Relaxed structures from a DFT study of B substituting for Si at the (011) twin boundary in C54 TiSi2

They can include metastable forms and reference structures, such as a clean host or a free molecule. Learned potentials proposed many of the starting structures, and made any amorphous part.

A periodic cell (BSi63Ti32), relaxed in r2SCAN:
96
Lattice="9.5577 0 0 4.7789 8.228 8.5215 4.7789 -8.228 8.5215" pbc="T T T"
Ti 5.794 -1.351 2.228
Ti 10.582 -1.344 2.225
Si 3.402 -0.025 2.243
Si 8.189 -0.009 2.226
Si 5.798 1.432 2.232
Si 10.582 1.428 2.239
Si 9.378 -2.071 4.348
Ti 6.988 -3.407 4.357
Ti 11.75 -3.381 4.447
Si 4.61 -2.069 4.37
Si 11.743 -0.663 4.404
Si 6.992 -0.627 4.352
Ti 4.604 0.711 4.359
Ti 9.382 0.708 4.369
Si 6.994 2.043 4.362
Si 11.771 2.034 4.363
Si 4.602 3.482 4.367
Si 9.388 3.492 4.37
Si 13.129 -4.237 6.393
Ti 5.826 -5.469 6.49
Ti 10.598 -5.446 6.503
Si 8.234 -4.09 6.483
Si 5.815 -2.686 6.491
Ti 12.972 -1.402 6.508
Ti 8.158 -1.336 6.483
Si 5.789 -0.008 6.488
Si 10.573 -0.042 6.492
Si 8.191 1.435 6.495
Si 12.966 1.42 6.488
Ti 10.58 2.749 6.494
Ti 5.8 2.76 6.492
Si 8.196 4.098 6.496
Si 12.968 4.096 6.492
Si 5.804 5.543 6.495
Si 10.582 5.541 6.494
B 11.531 -3.319 7.189
Ti 7 -7.52 8.626
Ti 11.778 -7.503 8.617
Si 9.377 -6.18 8.625
Si 14.179 -6.191 8.629
Si 7.011 -4.736 8.618
Ti 9.442 -3.389 8.588
Ti 14.148 -3.406 8.619
Si 6.997 -2.076 8.625
Si 9.391 -0.66 8.598
Si 14.164 -0.633 8.624
Ti 6.996 0.7 8.62
Ti 11.777 0.712 8.615
Si 9.39 2.031 8.621
Si 14.161 2.043 8.622
Si 6.995 3.488 8.624
Si 11.782 3.485 8.617
Ti 9.384 4.83 8.631
Ti 14.166 4.824 8.625
Si 7 6.156 8.627
Si 11.777 6.161 8.621
Si 9.383 7.611 8.627
Si 14.165 7.597 8.62
Si 11.742 -4.809 8.694
Si 11.767 -1.955 8.676
Si 15.364 -4.129 10.745
Si 8.203 -2.692 10.737
Si 12.956 -2.687 10.749
Si 8.199 -0.02 10.749
Ti 8.193 2.752 10.741
Si 10.6 4.111 10.728
Ti 8.187 -5.474 10.76
Ti 12.976 -5.459 10.763
Si 10.571 -4.109 10.757
Ti 15.361 -1.353 10.753
Ti 10.574 -1.345 10.767
Si 12.977 -0.004 10.755
Si 10.589 1.431 10.754
Si 15.365 1.438 10.754
Ti 12.984 2.775 10.762
Si 15.375 4.111 10.767
Si 8.176 5.531 10.784
Si 12.986 5.561 10.766
Si 9.428 3.47 12.825
Ti 11.777 -3.404 12.888
Ti 16.557 -3.401 12.879
Si 9.385 -2.078 12.886
Si 14.167 -2.072 12.883
Si 11.782 -0.622 12.887
Si 16.557 -0.625 12.883
Ti 9.391 0.709 12.883
Ti 14.172 0.71 12.884
Si 11.792 2.034 12.882
Si 16.559 2.048 12.885
Si 14.179 3.523 12.91
Ti 17.75 -1.356 15.013
Ti 12.973 -1.349 15.016
Si 10.588 -0.019 15.014
Si 15.362 -0.019 15.014
Si 12.982 1.435 15.015
Si 17.76 1.415 15.017

A periodic cell (BSi63Ti32), relaxed in r2SCAN:
96
Lattice="9.5577 0 0 4.7789 8.228 8.5215 4.7789 -8.228 8.5215" pbc="T T T"
Ti 7.172 -0.003 0.004
Ti 10.746 -2.071 2.15
Si 3.583 -0.729 2.127
Si 8.369 -0.733 2.139
Si 5.973 0.718 2.13
Si 10.749 0.713 2.131
Ti 3.581 2.046 2.125
Ti 8.362 2.051 2.13
Ti 7.168 -4.112 4.264
Ti 11.924 -4.094 4.32
Si 4.779 -2.783 4.261
Si 2.395 -1.326 4.258
Si 7.178 -1.348 4.271
Ti 4.783 -0.001 4.259
Ti 9.563 -0.008 4.271
Si 2.387 1.33 4.258
Si 7.172 1.328 4.261
Si 4.778 2.776 4.256
Si 9.558 2.777 4.26
Si 9.654 -2.819 4.397
Ti 5.972 -6.17 6.388
Ti 10.751 -6.133 6.389
Si 8.398 -4.804 6.364
Si 13.107 -4.805 6.415
Si 5.971 -3.396 6.39
B 10.748 -3.383 6.39
Ti 3.577 -2.075 6.372
Ti 8.367 -2.074 6.405
Si 10.752 -0.847 6.389
Si 5.973 -0.721 6.39
Si 8.367 0.709 6.395
Si 13.133 0.709 6.386
Ti 10.751 2.043 6.388
Ti 5.972 2.051 6.388
Si 8.364 3.386 6.389
Si 13.14 3.386 6.389
Si 5.971 4.834 6.39
Si 10.75 4.839 6.39
Ti 3.583 6.167 6.388
Ti 8.361 6.167 6.388
Si 11.85 -2.82 8.382
Ti 7.171 -8.223 8.519
Si 4.78 -6.889 8.519
Si 9.564 -6.886 8.512
Si 11.948 -5.456 8.532
Si 7.182 -5.446 8.508
Ti 4.777 -4.112 8.518
Ti 9.578 -4.094 8.462
Si 7.167 -2.783 8.518
Si 9.547 -1.326 8.522
Si 14.321 -1.348 8.51
Ti 7.162 -0.001 8.524
Ti 11.939 -0.008 8.511
Si 9.558 1.33 8.521
Si 14.331 1.328 8.518
Si 7.165 2.775 8.524
Si 11.941 2.777 8.52
Ti 9.554 4.115 8.526
Ti 14.336 4.113 8.527
Si 7.167 5.449 8.529
Si 11.956 5.437 8.531
Si 9.559 6.892 8.522
Si 14.338 6.891 8.526
Si 5.975 -4.841 10.645
Si 10.744 -4.839 10.637
Si 8.368 -3.403 10.633
Si 13.116 -3.381 10.621
Ti 5.972 -2.065 10.642
Ti 10.756 -2.071 10.627
Si 13.135 -0.733 10.64
Si 10.751 0.713 10.65
Ti 13.139 2.05 10.647
Si 8.364 -0.729 10.652
Si 15.527 0.718 10.651
Ti 8.362 2.046 10.652
Si 5.981 3.389 10.664
Si 10.75 3.387 10.656
Si 8.353 4.825 10.669
Si 13.162 4.847 10.68
Ti 10.751 6.163 10.656
Ti 7.169 -4.113 12.778
Ti 11.945 -4.115 12.776
Si 9.558 -2.779 12.771
Si 14.326 -2.791 12.769
Si 11.94 -1.337 12.775
Si 16.719 -1.336 12.78
Ti 9.552 0.005 12.785
Ti 14.33 -0.003 12.778
Si 11.944 1.339 12.781
Si 16.718 1.341 12.788
Si 9.539 2.782 12.794
Si 14.331 2.772 12.769
Si 10.752 -0.723 14.911
Si 15.531 -0.715 14.911
Si 13.144 0.727 14.909
Si 17.914 0.726 14.915

A periodic cell (BSi127Ti64), relaxed in r2SCAN with the first 40 atoms held:
192
Lattice="9.5577 5.9227 0 -9.5577 5.9227 0 0 0 23.9105" pbc="T T T"
Ti -0.637 1.711 0
Ti -4.143 4.672 0
Ti 0.637 4.673 0
Ti 5.416 4.672 0
Ti -5.416 7.634 0
Ti -0.637 7.634 0
Ti 4.142 7.634 0
Ti 0.637 10.595 0
Si -3 2.649 1.154
Si 1.779 2.649 1.154
Si -6.558 5.611 1.154
Si -1.779 5.611 1.154
Si 3 5.611 1.154
Si 7.779 5.611 1.154
Si -3 8.572 1.154
Si 1.779 8.572 1.154
Si 0.604 0.649 1.992
Si -5.383 3.61 1.992
Si -0.604 3.61 1.992
Si 4.175 3.611 1.992
Si -4.175 6.572 1.992
Si 0.604 6.572 1.992
Si 5.383 6.572 1.992
Si -0.604 9.533 1.992
Si 0.604 0.649 21.918
Si -5.383 3.61 21.918
Si -0.604 3.61 21.918
Si 4.175 3.611 21.918
Si -4.175 6.572 21.918
Si 0.604 6.572 21.918
Si 5.383 6.572 21.918
Si -0.604 9.533 21.918
Si -3 2.649 22.756
Si 1.779 2.649 22.756
Si -6.558 5.611 22.756
Si -1.779 5.611 22.756
Si 3 5.611 22.756
Si 7.779 5.611 22.756
Si -3 8.572 22.756
Si 1.779 8.572 22.756
Ti -1.778 1.575 3.028
Ti -2.998 4.534 3.028
Ti 1.781 4.534 3.03
Ti 6.559 4.535 3.03
Ti -6.555 7.496 3.028
Ti -1.776 7.497 3.028
Ti 3.001 7.496 3.028
Ti 1.781 10.457 3.03
Si 0.59 2.503 3.978
Si -5.364 5.466 3.979
Si -0.588 5.466 3.981
Si 4.191 5.465 3.978
Si -4.188 8.426 3.98
Si 0.591 8.426 3.979
Si 5.368 8.428 3.982
Si -0.589 11.388 3.977
Si -1.785 3.52 5.026
Si 2.994 3.514 5.024
Si -7.765 6.484 5.025
Si -2.987 6.478 5.024
Si 1.796 6.475 5.023
Si 6.566 6.481 5.022
Si -1.787 9.443 5.025
Si 3 9.442 5.023
Ti -0.593 1.476 5.979
Ti -4.181 4.441 5.982
Ti 0.601 4.438 5.979
Ti 5.38 4.435 5.975
Ti -5.37 7.394 5.982
Ti -0.59 7.401 5.988
Ti 4.19 7.396 5.985
Ti 0.605 10.37 5.973
Si -2.993 2.396 6.93
Si 1.794 2.392 6.933
Si 3.006 5.345 6.929
Si -6.569 5.355 6.943
Si -1.789 5.361 6.936
Si 7.76 5.373 6.95
Si -2.996 8.318 6.936
Si 1.801 8.317 6.919
Si -0.626 9.335 7.876
Si 0.574 0.439 7.984
Si -5.368 3.41 7.987
Si -0.589 3.417 7.975
Si 4.213 3.401 7.985
Si 5.393 6.343 7.982
Si -4.186 6.377 7.991
Si 0.599 6.372 7.975
Ti -1.784 1.398 8.924
Ti -3.003 4.336 8.928
Ti 1.781 4.334 8.918
Ti -6.551 7.307 8.933
Ti -1.764 7.331 8.937
Ti 3.009 7.288 8.923
Ti 1.76 10.252 8.931
Ti 6.623 4.307 8.975
Si 0.602 2.311 9.964
Si -5.384 5.265 9.955
Si -0.597 5.275 9.957
Si 4.197 5.256 9.95
Si 0.762 8.084 9.979
Si -4.126 8.243 10.005
Si 5.397 8.208 9.965
B -0.872 9.264 10.015
Si -0.625 11.28 9.992
Si -1.777 3.278 10.807
Si 3.004 3.268 10.8
Si 1.861 6.139 10.83
Si -7.787 6.223 10.793
Si -2.997 6.229 10.79
Si 6.58 6.188 10.812
Si 3.019 9.189 10.799
Ti -0.683 7.253 11.904
Ti 0.608 10.095 11.911
Ti -0.638 1.25 11.964
Ti -4.143 4.211 11.954
Ti 0.623 4.196 11.963
Ti 5.372 4.213 11.971
Ti -5.431 7.156 11.954
Ti 4.15 7.154 11.961
Si -1.814 9.235 12.997
Si -1.784 3.273 13.114
Si 2.989 3.269 13.11
Si -7.803 6.219 13.102
Si -3.001 6.25 13.098
Si 1.748 6.234 13.123
Si 6.552 6.227 13.114
Si 2.995 9.188 13.106
Si -5.388 5.268 13.944
Si -0.626 5.291 13.929
Si -4.171 8.227 13.941
Si 0.557 8.245 13.934
Si -0.618 11.168 13.939
Si 0.597 2.305 13.955
Si 4.159 5.268 13.954
Si 5.38 8.234 13.953
Ti -1.783 1.384 14.978
Ti 1.768 4.344 14.986
Ti 6.556 4.338 14.975
Ti -3.009 4.351 14.984
Ti -6.571 7.302 14.976
Ti -1.793 7.314 14.988
Ti 2.987 7.312 14.977
Ti 1.772 10.261 14.98
Si 0.581 0.447 15.929
Si -5.373 3.412 15.934
Si -0.601 3.416 15.933
Si 4.182 3.404 15.932
Si -4.199 6.377 15.938
Si 0.577 6.379 15.928
Si 5.366 6.374 15.933
Si -0.598 9.338 15.926
Si -2.997 2.402 16.974
Si 1.782 2.399 16.976
Si -6.575 5.359 16.978
Si -1.796 5.366 16.976
Si 2.986 5.36 16.975
Si 7.765 5.36 16.974
Si -3 8.326 16.976
Si 1.779 8.322 16.974
Ti -0.6 1.477 17.931
Ti -4.189 4.443 17.93
Ti 0.59 4.444 17.927
Ti 5.368 4.445 17.926
Ti -5.382 7.398 17.937
Ti -0.602 7.4 17.933
Ti 4.179 7.398 17.933
Ti 0.59 10.365 17.929
Si -1.791 3.52 18.886
Si 2.986 3.521 18.885
Si -7.775 6.481 18.885
Si -2.996 6.482 18.887
Si 1.785 6.483 18.884
Si 6.565 6.481 18.885
Si -1.791 9.444 18.886
Si 2.986 9.441 18.886
Si 0.586 2.508 19.928
Si -5.371 5.467 19.931
Si -0.592 5.468 19.93
Si 4.188 5.469 19.929
Si -4.192 8.433 19.928
Si 0.586 8.431 19.929
Si 5.366 8.43 19.929
Si -0.592 11.391 19.93
Ti -1.78 1.576 20.881
Ti -3.002 4.534 20.884
Ti 1.777 4.534 20.883
Ti 6.556 4.534 20.883
Ti -6.559 7.499 20.88
Ti -1.78 7.498 20.88
Ti 2.999 7.498 20.88
Ti 1.777 10.457 20.884

A periodic cell (BSi127Ti64), relaxed in r2SCAN with the first 40 atoms held:
192
Lattice="9.5577 5.9227 0 -9.5577 5.9227 0 0 0 23.9105" pbc="T T T"
Ti -0.637 1.711 0
Ti -4.143 4.672 0
Ti 0.637 4.673 0
Ti 5.416 4.672 0
Ti -5.416 7.634 0
Ti -0.637 7.634 0
Ti 4.142 7.634 0
Ti 0.637 10.595 0
Si -3 2.649 1.154
Si 1.779 2.649 1.154
Si -6.558 5.611 1.154
Si -1.779 5.611 1.154
Si 3 5.611 1.154
Si 7.779 5.611 1.154
Si -3 8.572 1.154
Si 1.779 8.572 1.154
Si 0.604 0.649 1.992
Si -5.383 3.61 1.992
Si -0.604 3.61 1.992
Si 4.175 3.611 1.992
Si -4.175 6.572 1.992
Si 0.604 6.572 1.992
Si 5.383 6.572 1.992
Si -0.604 9.533 1.992
Si 0.604 0.649 21.918
Si -5.383 3.61 21.918
Si -0.604 3.61 21.918
Si 4.175 3.611 21.918
Si -4.175 6.572 21.918
Si 0.604 6.572 21.918
Si 5.383 6.572 21.918
Si -0.604 9.533 21.918
Si -3 2.649 22.756
Si 1.779 2.649 22.756
Si -6.558 5.611 22.756
Si -1.779 5.611 22.756
Si 3 5.611 22.756
Si 7.779 5.611 22.756
Si -3 8.572 22.756
Si 1.779 8.572 22.756
Ti -1.779 1.574 3.032
Ti -2.998 4.534 3.033
Ti 1.78 4.533 3.03
Ti 6.558 4.534 3.031
Ti -6.557 7.497 3.029
Ti -1.778 7.497 3.031
Ti 3.001 7.496 3.03
Ti 1.78 10.457 3.031
Si 0.588 2.506 3.986
Si -5.366 5.466 3.984
Si -0.588 5.466 3.983
Si 4.19 5.465 3.983
Si -4.189 8.427 3.984
Si 0.592 8.427 3.981
Si 5.368 8.425 3.986
Si -0.59 11.389 3.981
Si -1.787 3.52 5.036
Si 2.99 3.518 5.03
Si -7.767 6.483 5.029
Si -2.988 6.483 5.032
Si 1.791 6.48 5.029
Si 6.569 6.475 5.032
Si -1.789 9.441 5.029
Si 2.994 9.44 5.028
Ti -0.596 1.471 5.987
Ti -4.181 4.44 5.986
Ti 0.596 4.441 5.985
Ti 5.375 4.433 5.982
Ti -5.37 7.402 5.988
Ti -0.594 7.399 5.978
Ti 4.186 7.394 5.988
Ti 0.598 10.365 5.977
Si -2.992 2.388 6.945
Si 1.783 2.391 6.942
Si -6.566 5.363 6.936
Si -1.788 5.372 6.948
Si 2.993 5.352 6.94
Si 1.785 8.323 6.939
Si 7.76 5.35 6.95
Si -2.982 8.325 6.954
Si 0.576 0.443 8.003
Si -5.37 3.409 7.976
Si -0.596 3.409 7.981
Si 4.203 3.407 7.996
Si 5.378 6.343 7.991
Si -4.183 6.38 7.992
Si 0.58 6.383 7.987
Si -0.581 9.343 7.964
Ti -1.772 1.363 8.938
Ti -3.006 4.336 8.927
Ti 1.771 4.347 8.932
Ti -6.557 7.302 8.934
Ti 3.001 7.304 8.926
Ti 1.778 10.265 8.929
Ti 6.594 4.304 9.003
Ti -1.782 7.359 8.983
Si 0.596 2.302 9.959
Si -5.387 5.265 9.965
Si -0.619 5.279 9.957
Si 4.166 5.268 9.967
Si -4.135 8.23 10.011
Si 5.379 8.227 9.958
Si 0.547 8.286 9.973
Si -0.699 11.059 10.031
Si -1.78 3.266 10.797
Si 2.995 3.264 10.796
Si -7.805 6.225 10.794
Si -3.011 6.209 10.799
Si 6.55 6.242 10.807
Si 1.747 6.259 10.79
B -1.736 9.245 10.847
Si 2.99 9.184 10.798
Ti 0.632 4.213 11.946
Ti 5.421 4.208 11.932
Ti -0.677 7.212 11.914
Ti -0.641 1.246 11.955
Ti -4.147 4.199 11.956
Ti -5.433 7.162 11.954
Ti 4.135 7.17 11.954
Ti 0.64 10.127 11.958
Si -1.804 9.26 12.919
Si -1.781 3.274 13.106
Si 2.992 3.273 13.101
Si -7.786 6.235 13.105
Si -3.013 6.227 13.1
Si 1.764 6.242 13.098
Si 6.556 6.235 13.107
Si 2.995 9.193 13.106
Si 0.6 2.312 13.944
Si -5.389 5.27 13.947
Si -0.615 5.286 13.929
Si 4.171 5.269 13.931
Si -4.173 8.235 13.924
Si 0.572 8.245 13.924
Si 5.378 8.229 13.949
Si -0.611 11.18 13.943
Ti 6.568 4.336 14.949
Ti -1.789 7.336 14.943
Ti -1.78 1.387 14.976
Ti -3.007 4.346 14.978
Ti 1.772 4.352 14.975
Ti -6.561 7.312 14.975
Ti 2.992 7.307 14.972
Ti 1.773 10.268 14.976
Si 0.587 0.456 15.926
Si -5.374 3.411 15.929
Si -0.595 3.419 15.925
Si 4.192 3.418 15.92
Si -4.19 6.38 15.924
Si 0.576 6.383 15.92
Si 5.366 6.364 15.924
Si -0.595 9.344 15.919
Si -2.996 2.399 16.971
Si 1.785 2.405 16.971
Si -6.57 5.363 16.972
Si -1.792 5.368 16.967
Si 2.987 5.36 16.971
Si 7.763 5.36 16.968
Si -2.989 8.327 16.962
Si 1.781 8.324 16.968
Ti -0.599 1.479 17.928
Ti -4.186 4.446 17.924
Ti 0.592 4.447 17.923
Ti 5.372 4.443 17.924
Ti -5.375 7.403 17.926
Ti -0.598 7.403 17.928
Ti 4.181 7.399 17.927
Ti 0.592 10.368 17.923
Si -1.79 3.524 18.879
Si 2.99 3.523 18.882
Si -7.771 6.485 18.881
Si -2.991 6.487 18.879
Si 1.786 6.485 18.88
Si 6.565 6.483 18.88
Si -1.791 9.445 18.881
Si 2.989 9.443 18.881
Si 0.588 2.51 19.925
Si -5.369 5.469 19.927
Si -0.589 5.47 19.927
Si 4.19 5.469 19.927
Si -4.191 8.431 19.926
Si 0.588 8.432 19.926
Si 5.366 8.431 19.925
Si -0.59 11.391 19.927
Ti -1.78 1.576 20.878
Ti -3 4.535 20.881
Ti 1.779 4.535 20.882
Ti 6.557 4.535 20.882
Ti -6.558 7.499 20.879
Ti -1.78 7.499 20.878
Ti 2.999 7.499 20.879
Ti 1.779 10.457 20.881

A periodic cell (BSi127Ti64), relaxed in r2SCAN with the first 40 atoms held:
192
Lattice="9.5577 5.9227 0 -9.5577 5.9227 0 0 0 23.9105" pbc="T T T"
Ti -0.637 1.711 0
Ti -4.143 4.672 0
Ti 0.637 4.673 0
Ti 5.416 4.672 0
Ti -5.416 7.634 0
Ti -0.637 7.634 0
Ti 4.142 7.634 0
Ti 0.637 10.595 0
Si -3 2.649 1.154
Si 1.779 2.649 1.154
Si -6.558 5.611 1.154
Si -1.779 5.611 1.154
Si 3 5.611 1.154
Si 7.779 5.611 1.154
Si -3 8.572 1.154
Si 1.779 8.572 1.154
Si 0.604 0.649 1.992
Si -5.383 3.61 1.992
Si -0.604 3.61 1.992
Si 4.175 3.611 1.992
Si -4.175 6.572 1.992
Si 0.604 6.572 1.992
Si 5.383 6.572 1.992
Si -0.604 9.533 1.992
Si 0.604 0.649 21.918
Si -5.383 3.61 21.918
Si -0.604 3.61 21.918
Si 4.175 3.611 21.918
Si -4.175 6.572 21.918
Si 0.604 6.572 21.918
Si 5.383 6.572 21.918
Si -0.604 9.533 21.918
Si -3 2.649 22.756
Si 1.779 2.649 22.756
Si -6.558 5.611 22.756
Si -1.779 5.611 22.756
Si 3 5.611 22.756
Si 7.779 5.611 22.756
Si -3 8.572 22.756
Si 1.779 8.572 22.756
Ti -1.78 1.573 3.03
Ti -3 4.533 3.029
Ti 1.78 4.533 3.032
Ti 6.557 4.534 3.029
Ti -6.559 7.497 3.03
Ti -1.78 7.497 3.03
Ti 3 7.495 3.03
Ti 1.779 10.457 3.029
Si 0.589 2.504 3.984
Si -5.369 5.467 3.982
Si -0.589 5.466 3.981
Si 4.191 5.464 3.983
Si -4.193 8.429 3.985
Si 0.592 8.425 3.981
Si 5.367 8.427 3.985
Si -0.591 11.389 3.981
Si -1.789 3.518 5.027
Si 2.992 3.519 5.036
Si -7.771 6.48 5.026
Si -2.993 6.482 5.027
Si 1.798 6.474 5.037
Si 6.565 6.473 5.03
Si -1.791 9.443 5.026
Si 2.991 9.442 5.027
Ti -0.599 1.474 5.982
Ti -4.184 4.444 5.982
Ti 0.595 4.435 5.982
Ti 5.369 4.431 5.993
Ti -5.376 7.399 5.988
Ti -0.594 7.399 5.979
Ti 4.183 7.395 5.984
Ti 0.593 10.363 5.98
Si -2.993 2.401 6.939
Si 1.787 2.395 6.946
Si 3.011 5.33 6.945
Si -6.57 5.36 6.935
Si -1.79 5.36 6.932
Si 7.761 5.352 6.947
Si -2.99 8.317 6.93
Si 1.786 8.321 6.933
Si 0.573 0.444 7.989
Si -5.366 3.417 7.978
Si -0.592 3.412 7.982
Si -4.19 6.414 8.004
Si 0.599 6.366 7.973
Si 5.379 6.365 7.982
Si -0.595 9.333 7.977
Si 4.266 3.35 8.069
Ti -1.778 1.383 8.932
Ti 1.781 4.339 8.934
Ti 6.532 4.296 8.949
Ti -3.006 4.372 8.937
Ti -6.561 7.295 8.934
Ti -1.777 7.307 8.906
Ti 3.002 7.314 8.925
Ti 1.77 10.263 8.928
Si 0.61 2.309 9.963
Si -5.396 5.265 9.951
Si -0.618 5.284 9.963
Si 4.181 5.295 9.953
Si 0.589 8.234 9.962
Si 5.39 8.235 9.958
Si -0.638 11.153 9.97
B -4.123 8.287 10.093
Si 3.109 3.266 10.739
Si -3.159 6.414 10.73
Si -1.779 3.278 10.793
Si -7.792 6.227 10.793
Si 1.78 6.231 10.792
Si 6.554 6.218 10.794
Si -1.898 9.1 10.802
Si 2.997 9.194 10.8
Ti -0.643 1.245 11.948
Ti -4.131 4.23 11.934
Ti 0.641 4.209 11.941
Ti 5.415 4.184 11.931
Ti -5.392 7.207 11.904
Ti -0.638 7.166 11.951
Ti 4.143 7.177 11.952
Ti 0.637 10.125 11.955
Si -1.777 3.276 13.098
Si 2.993 3.271 13.071
Si -7.773 6.232 13.098
Si 1.783 6.233 13.099
Si 6.55 6.225 13.102
Si -2.987 6.255 13.065
Si -1.774 9.194 13.104
Si 3.009 9.203 13.105
Si 0.605 2.307 13.937
Si -5.376 5.291 13.924
Si -0.604 5.271 13.934
Si 4.175 5.263 13.935
Si -4.183 8.227 13.946
Si 0.606 8.228 13.944
Si 5.388 8.239 13.937
Si -0.605 11.196 13.94
Ti -1.78 1.386 14.973
Ti 1.782 4.342 14.97
Ti 6.557 4.344 14.977
Ti -2.999 4.355 14.968
Ti -6.561 7.314 14.975
Ti -1.781 7.307 14.974
Ti 3.003 7.311 14.972
Ti 1.779 10.27 14.975
Si 0.589 0.454 15.929
Si -5.366 3.418 15.925
Si -0.589 3.413 15.927
Si 4.188 3.417 15.926
Si -4.193 6.378 15.925
Si 0.591 6.373 15.926
Si 5.368 6.376 15.925
Si -0.591 9.335 15.928
Si -2.991 2.403 16.969
Si 1.787 2.403 16.972
Si -6.567 5.362 16.971
Si -1.789 5.36 16.971
Si 2.989 5.361 16.972
Si 7.769 5.361 16.973
Si -2.993 8.324 16.971
Si 1.788 8.324 16.97
Ti -0.596 1.479 17.929
Ti -4.183 4.445 17.925
Ti 0.595 4.444 17.926
Ti 5.374 4.445 17.926
Ti -5.375 7.401 17.929
Ti -0.595 7.4 17.928
Ti 4.184 7.402 17.927
Ti 0.595 10.367 17.925
Si -1.788 3.522 18.883
Si 2.991 3.522 18.883
Si -7.769 6.484 18.882
Si -2.99 6.484 18.881
Si 1.789 6.484 18.881
Si 6.567 6.485 18.881
Si -1.788 9.443 18.883
Si 2.991 9.444 18.882
Si 0.589 2.508 19.927
Si -5.367 5.469 19.927
Si -0.589 5.469 19.927
Si 4.191 5.47 19.927
Si -4.19 8.431 19.927
Si 0.589 8.431 19.927
Si 5.368 8.431 19.927
Si -0.589 11.392 19.927
Ti -1.779 1.576 20.879
Ti -3 4.535 20.882
Ti 1.779 4.535 20.882
Ti 6.558 4.535 20.882
Ti -6.557 7.498 20.88
Ti -1.779 7.498 20.88
Ti 3 7.498 20.88
Ti 1.779 10.457 20.882
